Relaxed structures from a DFT study of the aqueous equilibrium [Ru(H2O)6]³⁺ + P2O7⁴⁻ ⇌ [Ru(P2O7)(H2O)4]⁻ + 2 H2O; ligand, in any protonation state: pyrophosphate

They can include metastable forms and fragments. Learned potentials proposed many of the starting structures.

A dissolved species (8 H, 11 O, 2 P and 1 Ru atoms, charge -1, doublet), relaxed in B3LYP-D4 in a continuum of water:
22
pbc="F F F"
Ru 0.301 0.152 0.651
O 0.911 0.631 -1.199
P 0.696 -0.358 -2.4
O 1.223 0.208 -3.677
O 1.158 -1.753 -2.018
O -0.938 -0.42 -2.546
P -2.044 -0.212 -1.359
O -1.303 -0.759 -0.078
O -3.219 -1.064 -1.707
O -2.282 1.28 -1.218
O 1.316 -1.675 0.535
O -0.679 2 0.64
O 1.991 1.085 1.469
O -0.28 -0.299 2.624
H 0.853 -2.397 0.99
H 1.298 -1.888 -0.464
H -1.389 1.88 -0.087
H -1.153 2.194 1.466
H 2.756 0.51 1.644
H 2.326 1.848 0.967
H -0.552 -1.221 2.775
H -0.99 0.256 2.991

A dissolved species (8 H, 11 O, 2 P and 1 Ru atoms, charge -1, doublet), relaxed in B3LYP-D4 in a continuum of water:
22
pbc="F F F"
Ru 0.469 0.553 0.149
O -1.476 0.194 0.451
P -2.002 -1.241 0.804
O -3.491 -1.28 0.877
O -1.222 -1.798 1.978
O -1.591 -2.151 -0.511
P -0.25 -2.082 -1.405
O 0.817 -1.38 -0.557
O 0.072 -3.445 -1.889
O -0.629 -1.126 -2.613
O 0.166 2.512 0.905
O 0.811 -0.22 2.089
O 2.529 0.926 0.014
O 0.168 1.125 -1.702
H 0.382 3.206 0.257
H -0.766 2.663 1.139
H 0.072 -0.911 2.208
H 0.699 0.433 2.799
H 3.016 0.314 -0.564
H 2.793 1.825 -0.248
H -0.412 -0.152 -2.399
H -0.156 2.036 -1.781

A dissolved species (8 H, 11 O, 2 P and 1 Ru atoms, charge -1, doublet), relaxed in B3LYP-D4 in a continuum of water:
22
pbc="F F F"
Ru 0.262 0.573 0.075
O -0.372 -0.483 -1.502
P -0.202 -2.045 -1.544
O 1.224 -2.419 -1.174
O -0.753 -2.622 -2.806
O -1.166 -2.568 -0.326
P -1.537 -1.769 1.056
O -0.259 -0.895 1.33
O -2.72 -0.867 0.746
O -1.729 -2.805 2.114
O 0.852 2.118 -1.226
O -1.661 1.37 0.141
O 2.131 -0.342 -0.007
O 0.903 1.719 1.72
H 0.121 2.642 -1.598
H 1.494 2.756 -0.869
H -1.787 2.046 0.827
H -2.244 0.564 0.392
H 2.783 0.138 -0.544
H 1.941 -1.233 -0.479
H 0.965 2.679 1.575
H 1.755 1.443 2.1

A dissolved species (8 H, 11 O, 2 P and 1 Ru atoms, charge -1, doublet), relaxed in B3LYP-D4 in a continuum of water:
22
pbc="F F F"
Ru 0.413 0.507 0.144
O -1.556 0.227 0.251
P -2.167 -1.167 0.652
O -3.659 -1.122 0.665
O -1.475 -1.7 1.893
O -1.733 -2.133 -0.6
P -0.396 -1.989 -1.538
O 0.653 -1.34 -0.56
O 0.008 -3.371 -1.929
O -0.732 -1.02 -2.657
O 0.182 2.432 0.938
O 0.662 -0.288 2.073
O 2.476 0.837 -0.02
O 0.115 1.246 -1.801
H 0.831 2.704 1.61
H 0.119 3.162 0.297
H 1.469 -0.824 2.148
H -0.123 -0.935 2.152
H 2.748 1.696 -0.388
H 3.006 0.697 0.784
H -0.277 0.439 -2.288
H -0.563 1.941 -1.827

A dissolved species (8 H, 11 O, 2 P and 1 Ru atoms, charge -1, doublet), relaxed in B3LYP-D4 in a continuum of water:
22
pbc="F F F"
Ru -0.361 0.209 -0.562
O 2.804 -0.41 0.454
P 1.767 -1.266 1.159
O 0.476 -1.39 0.26
O 2.207 -2.603 1.656
O 1.239 -0.425 2.458
P 0.055 0.713 2.488
O 0.104 1.323 1.042
O 0.451 1.716 3.521
O -1.257 -0.021 2.702
O -0.868 -0.9 -2.282
O 1.476 0.835 -1.339
O -2.167 -0.353 0.332
O -1.29 1.87 -1.441
H -1.225 -1.788 -2.105
H -0.147 -1.023 -2.924
H 1.661 0.495 -2.23
H 2.155 0.402 -0.706
H -1.953 -0.322 1.331
H -2.429 -1.266 0.124
H -0.699 2.521 -1.858
H -1.998 1.683 -2.081

A dissolved species (8 H, 11 O, 2 P and 1 Ru atoms, charge -1, doublet), relaxed in B3LYP-D4 in a continuum of water:
22
pbc="F F F"
Ru 0.281 -0.221 0.639
O -0.022 -1.246 -1.152
P -1.26 -0.94 -2.003
O -1.422 -1.722 -3.251
O -2.542 -1.074 -1.08
O -1.196 0.628 -2.379
P -0.358 1.834 -1.625
O -0.472 1.478 -0.102
O -1.078 3.098 -1.952
O 1.084 1.705 -2.075
O -1.477 -0.848 1.23
O 0.571 0.794 2.48
O 1.235 -1.923 1.415
O 2.152 0.38 -0.143
H -2.307 -0.964 -0.093
H -1.741 -0.507 2.099
H 1.48 0.748 2.824
H 0.377 1.744 2.398
H 1.044 -2.749 0.938
H 1.09 -2.11 2.359
H 2.656 0.97 0.441
H 1.906 0.926 -0.968

A dissolved species (10 H, 12 O, 2 P and 1 Ru atoms, charge -1, doublet), relaxed in B3LYP-D4 in a continuum of water:
25
pbc="F F F"
Ru -0.714 -0.858 0.173
O 2.66 0.154 0.903
P 2.467 1.647 0.779
O 3.653 2.527 0.952
O 1.328 2.133 1.805
O 1.811 1.941 -0.67
P 0.263 1.83 -1.22
O -0.511 1.139 -0.04
O -0.224 3.224 -1.44
O 0.327 0.903 -2.418
O 0.008 -0.858 1.965
O -1.068 -2.93 0.295
O -2.625 -0.538 1.032
O -1.497 -0.896 -1.816
O 1.171 -1.241 -0.68
H 0.461 1.733 1.573
H 0.962 -0.66 1.936
H -2.004 -3.195 0.276
H -0.617 -3.466 -0.38
H -2.581 -0.553 2.005
H -2.981 0.34 0.81
H -2.423 -0.619 -1.91
H -0.935 -0.219 -2.297
H 1.855 -0.772 -0.098
H 1.212 -0.767 -1.535

A dissolved species (10 H, 12 O, 2 P and 1 Ru atoms, charge -1, doublet), relaxed in B3LYP-D4 in a continuum of water:
25
pbc="F F F"
Ru 1.13 0.731 0.545
O -0.819 1.387 0.188
P -2.118 0.725 0.623
O -1.793 -0.257 1.822
O -3.266 1.622 0.909
O -2.597 -0.255 -0.576
P -1.778 -1.049 -1.73
O -1.095 -2.22 -1.086
O -0.955 -0.092 -2.532
O -2.978 -1.527 -2.669
O 1.363 0.76 -1.566
O 1.562 2.615 0.699
O 3.159 0.246 0.98
O 0.598 0.445 2.434
O 0.956 -1.41 0.295
H -0.851 -0.086 2.198
H -3.541 -2.219 -2.282
H 0.509 0.434 -1.986
H 2.074 0.195 -1.909
H 0.773 3.14 0.482
H 3.514 -0.472 0.429
H 3.765 0.996 0.851
H 1.251 -0.076 2.928
H 0.152 -1.764 -0.195
H 0.984 -1.869 1.148

A dissolved species (8 H, 11 O, 2 P and 1 Ru atoms, charge -1, doublet), relaxed in B3LYP-D4 in a continuum of water:
22
pbc="F F F"
Ru 0.258 0.618 0.207
O -0.407 -0.348 -1.393
P -0.22 -1.908 -1.542
O 1.218 -2.284 -1.236
O -0.797 -2.4 -2.828
O -1.15 -2.512 -0.341
P -1.467 -1.818 1.114
O -0.188 -0.949 1.385
O -2.677 -0.921 0.919
O -1.598 -2.931 2.101
O 0.767 2.293 -0.968
O -1.669 1.386 0.469
O 2.144 -0.257 0.009
O 0.93 1.676 1.886
H 1.594 2.206 -1.474
H 0.087 2.561 -1.61
H -2.011 1.832 -0.323
H -2.238 0.549 0.616
H 2.755 0.258 -0.544
H 1.944 -1.127 -0.495
H 0.916 2.647 1.826
H 1.81 1.43 2.222

A dissolved species (8 H, 11 O, 2 P and 1 Ru atoms, charge -1, doublet), relaxed in B3LYP-D4 in a continuum of water:
22
pbc="F F F"
Ru -0.331 -0.363 0.583
O 1.188 -1.023 -0.699
P 1.104 -0.692 -2.19
O -0.321 -1.104 -2.718
O 2.191 -1.2 -3.058
O 1.115 0.938 -2.292
P 0.604 2.017 -1.195
O -0.587 1.363 -0.465
O 1.778 2.144 -0.159
O 0.316 3.285 -1.902
O -1.872 0.273 1.899
O -1.649 -1.289 -0.613
O -0.098 -2.127 1.686
O 1.11 0.556 1.654
H -1.587 0.337 2.827
H -2.195 1.162 1.671
H -2.572 -1.04 -0.456
H -1.012 -1.192 -1.934
H -0.329 -2.075 2.629
H 0.791 -2.519 1.642
H 0.746 1.033 2.416
H 1.611 1.515 0.674

A dissolved species (8 H, 11 O, 2 P and 1 Ru atoms, charge -1, doublet), relaxed in B3LYP-D4 in a continuum of water:
22
pbc="F F F"
Ru -0.189 -0.821 0.505
O 0.094 -0.511 -1.527
P 0.151 0.93 -2.092
O -1.087 1.712 -1.646
O 0.527 0.996 -3.531
O 1.402 1.632 -1.249
P 1.312 2.084 0.295
O 0.874 0.864 1.102
O 2.574 2.725 0.728
O 0.133 3.165 0.281
O -1.931 0.292 0.337
O -1.262 -2.579 -0.009
O 1.609 -1.871 0.525
O -0.53 -1.221 2.377
H -0.57 2.869 -0.353
H -1.782 0.921 -0.448
H -2.705 -0.255 0.117
H -0.98 -2.958 -0.859
H -1.167 -3.296 0.642
H 2.31 -1.445 1.05
H 1.556 -2.792 0.834
H -0.341 -0.438 2.92

A dissolved species (8 H, 11 O, 2 P and 1 Ru atoms, charge -1, quartet), relaxed in B3LYP-D4 in a continuum of water:
22
pbc="F F F"
Ru -0.795 0.542 0.335
O 1.212 0.367 0.555
P 2.247 -0.706 0.176
O 3.43 -0.785 1.055
O 2.684 -0.469 -1.338
O 1.456 -2.099 0.121
P 0.046 -2.299 -0.756
O -0.972 -1.462 0.079
O -0.259 -3.755 -0.723
O 0.343 -1.649 -2.096
O -2.687 0.708 0.134
O -0.842 0.152 2.832
O -0.442 0.931 -2.111
O -0.582 2.618 0.717
H 1.96 -0.784 -1.939
H -3.005 1.627 0.17
H -0.518 -0.753 2.972
H -1.773 0.12 3.106
H 0.36 1.466 -2.215
H -0.15 -0.003 -2.272
H -1.267 3.045 1.26
H -0.447 3.188 -0.059

A dissolved species (8 H, 11 O, 2 P and 1 Ru atoms, charge -1, quartet), relaxed in B3LYP-D4 in a continuum of water:
22
pbc="F F F"
Ru -0.322 0.894 -0.844
O 0.428 -2.667 -0.864
P 1.598 -1.713 -0.393
O 1.414 -0.322 -0.979
O 2.904 -2.38 -0.574
O 1.336 -1.548 1.215
P 0.634 -0.319 1.97
O -0.517 0.162 1.086
O 0.035 -1.114 3.206
O 1.616 0.728 2.358
O -1.792 -1.267 -1.295
O 1.24 2.57 0.271
O -1.856 2.093 -0.621
O -0.076 1.364 -2.69
H -0.747 1.987 -3.013
H 1.48 2.068 1.084
H -2.682 1.583 -0.601
H -2.526 -1.348 -0.665
H -0.223 -0.552 3.958
H -2.195 -1.318 -2.177
H -0.451 -2.214 -1.019
H 0.701 3.312 0.587

A dissolved species (6 H, 10 O, 2 P and 1 Ru atoms, charge -1, quartet), relaxed in B3LYP-D4 in a continuum of water:
19
pbc="F F F"
Ru 0.641 -0.18 0.605
O 0.181 -1.064 -1.171
P -0.544 -0.394 -2.355
O -0.881 -1.308 -3.465
O 0.305 0.855 -2.851
O -1.862 0.284 -1.731
P -1.8 1.48 -0.571
O -1.122 0.728 0.631
O -3.207 1.85 -0.264
O -0.862 2.515 -1.144
O 2.421 -0.847 0.452
O -0.307 -2.106 1.676
O 1.059 0.698 2.472
H 0.072 1.664 -2.303
H 3.025 -0.562 1.159
H 0.325 -2.527 2.281
H -0.488 -2.779 0.998
H 1.524 1.553 2.458
H 1.521 0.141 3.122

A dissolved species (4 H, 9 O, 2 P and 1 Ru atoms, charge -1, quartet), relaxed in B3LYP-D4 in a continuum of water:
16
pbc="F F F"
Ru -0.69 0.595 0.856
O 0.752 -1.518 0.322
P 1.886 -0.514 0.48
O 1.274 0.7 1.271
O 3.229 -0.935 0.938
O 2.073 0.13 -1.046
P 0.801 0.419 -1.985
O -0.264 1.052 -1.061
O 1.17 1.195 -3.18
O 0.286 -1.032 -2.392
O -1.149 0.223 2.653
O -2.734 0.49 0.332
H -0.396 0.204 3.269
H -3.354 0.989 0.893
H 0.22 -1.596 -1.587
H -3.107 -0.403 0.235

A dissolved species (8 H, 11 O, 2 P and 1 Ru atoms, charge -1, quartet), relaxed in B3LYP-D4 in a continuum of water:
22
pbc="F F F"
Ru -0.822 0.303 -0.601
O 1.223 -0.008 -0.611
P 2.052 0.176 0.667
O 2.033 1.543 1.258
O 3.523 -0.35 0.378
O 1.566 -0.929 1.703
P 0.07 -1.663 1.781
O -0.874 -0.556 1.192
O -0.183 -1.89 3.232
O 0.127 -2.855 0.863
O -0.767 1.156 -2.304
O -1.047 -2.064 -1.431
O -2.938 0.518 -0.566
O -0.497 2.48 0.658
H -0.594 -2.491 -0.654
H -3.415 0.222 -1.36
H 0.13 1.322 -2.638
H -0.45 3.194 0.003
H -3.278 1.403 -0.352
H 0.438 2.323 0.933
H -0.423 -2.157 -2.168
H 4.125 0.323 0.016

A dissolved species (6 H, 10 O, 2 P and 1 Ru atoms, charge -1, quartet), relaxed in B3LYP-D4 in a continuum of water:
19
pbc="F F F"
Ru 0.12 1.111 -0.659
O -0.879 -0.482 -1.295
P -1.294 -1.728 -0.435
O -2.161 -2.67 -1.186
O -0.084 -2.264 0.307
O -2.24 -1.036 0.742
P -1.684 0.033 1.807
O -1.083 1.183 0.981
O -2.735 0.441 2.76
O -0.517 -0.761 2.544
O 1.867 -0.425 0.001
O 1.015 2.68 -0.059
O 1.185 1.109 -2.475
H -0.104 -1.422 1.928
H 2.182 -0.175 0.884
H 1.297 -1.225 0.147
H 1.764 2.967 -0.61
H 1.278 1.956 -2.944
H 2.072 0.709 -2.437

A dissolved species (8 H, 11 O, 2 P and 1 Ru atoms, charge -1, quartet), relaxed in B3LYP-D4 in a continuum of water:
22
pbc="F F F"
Ru 0.4 -0.168 -1.094
O -0.327 -0.688 0.764
P -1.427 0.091 1.492
O -1.718 -0.609 2.885
O -2.655 0.315 0.676
O -0.78 1.442 2.032
P 0.316 2.384 1.21
O 0.018 2.172 -0.25
O 0.215 3.732 1.82
O 1.708 1.719 1.577
O -1.641 -0.269 -1.771
O 0.928 0.263 -2.879
O 0.587 -2.69 -1.367
O 2.211 0.063 -0.33
H 2.739 -0.75 -0.321
H -2.223 -0.052 -0.992
H 1.487 -2.892 -1.67
H 1.868 0.495 -2.963
H 2.007 1.016 0.898
H -2.338 -1.358 2.84
H 0.543 -3.069 -0.474
H -1.917 -1.146 -2.084

A dissolved species (4 H, 9 O, 2 P and 1 Ru atoms, charge -1, quartet), relaxed in B3LYP-D4 in a continuum of water:
16
pbc="F F F"
Ru 0.764 0.908 0.395
O 0.557 -1.63 -0.343
P -0.077 -1.731 1.037
O 0.384 -0.449 1.824
O -0.018 -2.985 1.823
O -1.69 -1.403 0.769
P -2.143 -0.285 -0.292
O -1.198 0.917 -0.063
O -3.586 -0.001 -0.205
O -1.778 -0.924 -1.703
O 2.608 0.972 0.813
O 1.086 2.34 -1.125
H -0.861 -1.284 -1.675
H 2.877 0.404 1.556
H 1.494 2.015 -1.946
H 1.582 3.137 -0.866

A dissolved species (8 H, 11 O, 2 P and 1 Ru atoms, charge -1, quartet), relaxed in B3LYP-D4 in a continuum of water:
22
pbc="F F F"
Ru 0.372 0.469 -0.547
O -1.651 -0.914 -0.397
P -1.577 -2.002 0.645
O -0.25 -2.855 0.419
O -2.727 -2.918 0.849
O -1.308 -1.273 2.091
P -0.541 0.091 2.473
O 0.634 0.258 1.494
O -1.574 1.252 2.164
O -0.199 0.034 3.911
O 1.39 -1.178 -0.807
O -0.736 2.04 -0.186
O 2.429 1.898 -0.647
O 0.113 0.729 -2.641
H -1.4 2.227 -0.871
H 0.919 0.81 -3.179
H 1.558 -1.412 -1.735
H 2.916 1.759 0.182
H -0.455 0.078 -3.087
H 3.026 1.566 -1.337
H 0.464 -2.324 -0.051
H -1.403 1.668 1.258

A dissolved species (6 H, 10 O, 2 P and 1 Ru atoms, charge -1, quartet), relaxed in B3LYP-D4 in a continuum of water:
19
pbc="F F F"
Ru -0.883 0.482 -0.683
O 0.591 -1.285 -0.19
P 1.944 -0.865 0.343
O 2.946 -1.897 0.698
O 2.586 0.195 -0.656
O 1.672 0.014 1.699
P 0.444 0.961 2.132
O -0.124 1.598 0.848
O -0.666 -0.022 2.689
O 0.923 1.895 3.171
O -2.213 -0.204 0.566
O 0.458 1.262 -1.862
O -1.694 -0.608 -2.287
H -2.623 -1.049 0.317
H -1.363 -0.231 1.991
H 1.891 0.686 -1.188
H 0.391 0.992 -2.793
H -1.708 -1.575 -2.181
H -2.572 -0.347 -2.615

A dissolved species (6 H, 10 O, 2 P and 1 Ru atoms, charge -1, quartet), relaxed in B3LYP-D4 in a continuum of water:
19
pbc="F F F"
Ru -0.503 -0.764 0.308
O 0.911 2.658 1.158
P 0.504 2.253 -0.324
O 0.158 3.435 -1.135
O -0.596 1.172 -0.24
O 1.81 1.508 -0.878
P 2.444 0.147 -0.131
O 1.344 -0.923 -0.453
O 3.722 -0.154 -0.831
O 2.46 0.5 1.337
O -2.47 -0.604 1.059
O -1.373 -1.421 -1.831
O -0.342 -2.506 1.063
H 1.496 1.936 1.535
H -2.693 0.232 1.505
H -3.182 -0.775 0.418
H -1.939 -2.207 -1.748
H -0.637 -1.703 -2.399
H -1.115 -2.783 1.586

A dissolved species (8 H, 11 O, 2 P and 1 Ru atoms, charge -1, quartet), relaxed in B3LYP-D4 in a continuum of water:
22
pbc="F F F"
Ru 1.13 0.039 0.115
O 0.348 0.829 -1.592
P -0.758 -0.27 -1.796
O -0.532 -1.109 -0.492
O -0.73 -0.98 -3.093
O -2.196 0.432 -1.651
P -3.064 0.838 -0.316
O -2.32 1.926 0.401
O -4.46 1.084 -0.755
O -3.014 -0.525 0.53
O 2.476 -1.642 -1.159
O 1.861 -1.052 1.789
O -0.187 1.186 1.728
O 2.639 1.254 0.266
H 2.422 -0.593 2.439
H 0.293 1.976 2.024
H 1.86 -2.276 -1.561
H 3.254 1.044 0.989
H -2.114 -0.929 0.499
H -1.006 1.523 1.253
H 1.204 -1.559 2.296
H 2.894 -1.197 -1.914

A dissolved species with 12 outer waters (32 H, 23 O, 2 P and 1 Ru atoms, charge -1, doublet), relaxed in B3LYP-D4 in a continuum of water:
58
pbc="F F F"
Ru 0.704 0.84 -0.037
O -1.129 0.009 -0.081
P -1.396 -1.512 0.158
O -2.852 -1.824 -0.022
O -0.755 -1.965 1.452
O -0.605 -2.251 -1.067
P 0.723 -1.745 -1.837
O 1.531 -0.918 -0.827
O 1.395 -2.944 -2.398
O 0.211 -0.767 -2.958
O -0.174 2.611 0.715
O 1 0.035 1.874
O 2.551 1.742 0.193
O 0.465 1.489 -1.924
H 0.29 3.436 0.381
H -1.113 2.667 0.402
H 0.482 -0.814 1.889
H 0.573 0.619 2.565
H 3.315 1.142 0.451
H 2.81 2.31 -0.575
H 0.256 0.239 -2.646
H -0.246 2.148 -1.988
O -4.105 -0.145 -1.828
H -3.69 -0.761 -1.177
H -3.87 0.739 -1.498
O -2.177 -0.419 3.429
H -1.643 -1.019 2.867
H -3.024 -0.341 2.933
O 1.315 -3.799 1.689
H 0.563 -3.171 1.598
H 1.297 -4.326 0.857
O -2.468 -0.817 -3.999
H -1.567 -0.853 -3.627
H -3.039 -0.552 -3.243
O 4.508 0.199 1.057
H 4.144 -0.724 1.074
H 4.656 0.436 1.985
O 1.131 4.739 -0.194
H 1.668 4.374 -0.933
H 0.547 5.396 -0.603
O 3.388 -2.227 0.672
H 2.766 -1.776 0.056
H 2.775 -2.78 1.209
O -4.442 -0.475 1.799
H -3.934 -0.97 1.113
H -4.668 0.368 1.377
O -2.728 2.137 -0.168
H -2.307 1.244 -0.116
H -3.347 2.17 0.577
O -0.407 1.667 3.429
H -0.527 2.216 2.63
H -1.164 1.028 3.433
O 2.532 3.225 -2.033
H 1.818 2.578 -2.265
H 3.132 3.283 -2.791
O 1.315 -5.15 -0.757
H 1.379 -4.39 -1.384
H 2.135 -5.65 -0.884

A dissolved species with 12 outer waters (32 H, 23 O, 2 P and 1 Ru atoms, charge -1, doublet), relaxed in B3LYP-D4 in a continuum of water:
58
pbc="F F F"
Ru 0.43 0.777 0.225
O -1.295 -0.025 0.856
P -1.748 -1.503 0.968
O -3.227 -1.612 0.695
O -1.259 -2.164 2.233
O -1.03 -2.313 -0.273
P 0.335 -2.062 -1.079
O 1.189 -1.12 -0.227
O 0.983 -3.372 -1.385
O -0.105 -1.341 -2.401
O -0.361 2.693 0.709
O 1.237 0.602 2.139
O 2.245 1.561 -0.36
O -0.291 0.999 -1.631
H 0.209 3.384 0.286
H -1.246 2.753 0.25
H 1.319 -0.342 2.429
H 0.705 1.11 2.808
H 2.606 1.11 -1.184
H 2.203 2.534 -0.518
H -0.276 -0.317 -2.209
H -1.153 1.461 -1.575
O 1.43 -2.092 2.446
H 0.445 -2.215 2.407
H 1.68 -2.007 1.505
O -0.366 2.274 3.463
H -0.481 2.669 2.572
H 0.058 2.964 3.997
O 3.119 0.331 -2.529
H 3.218 -0.65 -2.444
H 2.441 0.453 -3.211
O 1.433 4.115 -0.741
H 1.836 4.996 -0.719
H 1.215 3.911 -1.688
O 0.793 2.999 -3.116
H 1.601 2.697 -3.558
H 0.459 2.206 -2.62
O -2.562 2.482 -0.776
H -3.013 3.237 -1.181
H -3.277 1.869 -0.453
O -3.942 -2.303 -1.873
H -3.695 -2.068 -0.947
H -4.902 -2.425 -1.846
O 1.738 -1.303 5.113
H 2.18 -0.44 5.146
H 1.827 -1.59 4.18
O 0.402 -4.642 -3.77
H 0.593 -4.174 -2.925
H -0.019 -3.97 -4.327
O 3.458 -2.422 -2.405
H 4.171 -2.655 -1.791
H 2.658 -2.863 -2.041
O -4.445 0.755 0.118
H -4.007 -0.111 0.325
H -5.084 0.55 -0.581
O -1.098 -0.982 4.744
H -0.14 -1.047 4.932
H -1.192 -1.36 3.84

A dissolved species with 12 outer waters (32 H, 23 O, 2 P and 1 Ru atoms, charge -1, doublet), relaxed in B3LYP-D4 in a continuum of water:
58
pbc="F F F"
Ru 0.54 0.173 0.747
O 0.948 0.123 -1.234
P 0.238 -0.876 -2.2
O 0.696 -0.671 -3.615
O 0.331 -2.293 -1.657
O -1.327 -0.431 -2.151
P -2.156 0.139 -0.862
O -1.342 -0.344 0.372
O -3.497 -0.532 -0.875
O -2.129 1.656 -0.958
O 0.895 -1.896 0.926
O 0.13 2.209 0.454
O 2.535 0.661 1.121
O 0.094 0.281 2.774
H 0.174 -2.361 1.462
H 0.74 -2.224 -0.004
H -0.711 2.239 -0.072
H -0.04 2.666 1.312
H 3.099 -0.156 1.173
H 2.886 1.197 0.359
H -0.007 1.221 3.061
H -0.762 -0.184 3.012
O 1.228 1.934 -4.202
H 1.058 0.977 -4.015
H 2.023 2.143 -3.689
O -2.101 -3.309 -0.583
H -2.709 -2.553 -0.682
H -1.267 -3 -1.004
O -2.2 -0.95 3.303
H -2.97 -0.579 2.786
H -2.496 -1.016 4.224
O 3.491 -1.136 -3.716
H 2.538 -0.914 -3.783
H 3.506 -1.774 -2.969
O -4.241 0.053 1.843
H -4.009 1.007 1.753
H -4.108 -0.289 0.932
O -0.984 3.177 -2.988
H -1.348 2.571 -2.306
H -0.208 2.712 -3.373
O -0.131 2.985 3.06
H 0.61 3.477 3.449
H -0.931 3.384 3.436
O -1.112 -3.154 2.038
H -1.593 -2.436 2.51
H -1.571 -3.251 1.169
O 3.131 -2.957 -1.588
H 3.405 -2.585 -0.726
H 2.159 -2.821 -1.614
O 3.06 1.823 -1.262
H 2.756 2.743 -1.296
H 2.269 1.284 -1.497
O 3.597 -1.801 1.045
H 2.669 -2.083 1.213
H 4.14 -2.22 1.73
O -3.389 2.668 1.297
H -2.666 2.908 1.896
H -2.938 2.388 0.465

A dissolved species with 12 outer waters (32 H, 23 O, 2 P and 1 Ru atoms, charge -1, doublet), relaxed in B3LYP-D4 in a continuum of water:
58
pbc="F F F"
Ru 0.249 0.75 0.996
O 0.696 1.648 -0.806
P 0.815 0.813 -2.1
O 1.014 1.686 -3.305
O 1.795 -0.343 -1.921
O -0.654 0.112 -2.301
P -1.821 -0.072 -1.201
O -1.084 -0.485 0.12
O -2.684 -1.197 -1.702
O -2.511 1.266 -0.999
O 1.771 -0.586 0.737
O -1.279 2.12 1.192
O 1.552 2.046 1.897
O -0.213 -0.14 2.88
H 1.632 -1.434 1.239
H 1.891 -0.75 -0.238
H -1.838 2.012 0.366
H -1.862 1.859 1.953
H 1.83 1.76 2.808
H 2.373 2.266 1.352
H -0.014 -1.108 2.844
H -1.173 -0.005 3.082
O -1.595 3.134 -2.978
H -1.955 2.528 -2.296
H -0.722 2.752 -3.195
O -4.449 0.453 1.043
H -4.496 -0.504 0.806
H -3.9 0.843 0.331
O -0.647 -3.214 0.221
H -0.944 -2.277 0.238
H -0.054 -3.228 -0.571
O 4.251 0.728 -1.425
H 4.939 0.064 -1.271
H 3.416 0.228 -1.608
O -1.517 -2.845 -3.521
H -1.982 -3.695 -3.498
H -1.992 -2.273 -2.866
O 3.654 2.625 0.446
H 3.904 1.908 -0.191
H 4.449 2.788 0.977
O 0.866 -2.551 2.285
H 1.305 -3.246 2.798
H 0.321 -2.996 1.576
O -4.388 -2.188 0.166
H -3.875 -2.759 0.758
H -3.75 -1.917 -0.541
O 0.865 -2.966 -2.085
H 0.072 -2.941 -2.669
H 1.189 -2.037 -2.06
O 1.825 1.066 4.369
H 2.556 0.445 4.51
H 1.066 0.508 4.093
O -2.722 0.824 3.056
H -3.439 0.619 2.391
H -3.162 1.178 3.842
O 3.661 2.511 -3.585
H 4.057 1.947 -2.892
H 2.707 2.268 -3.545
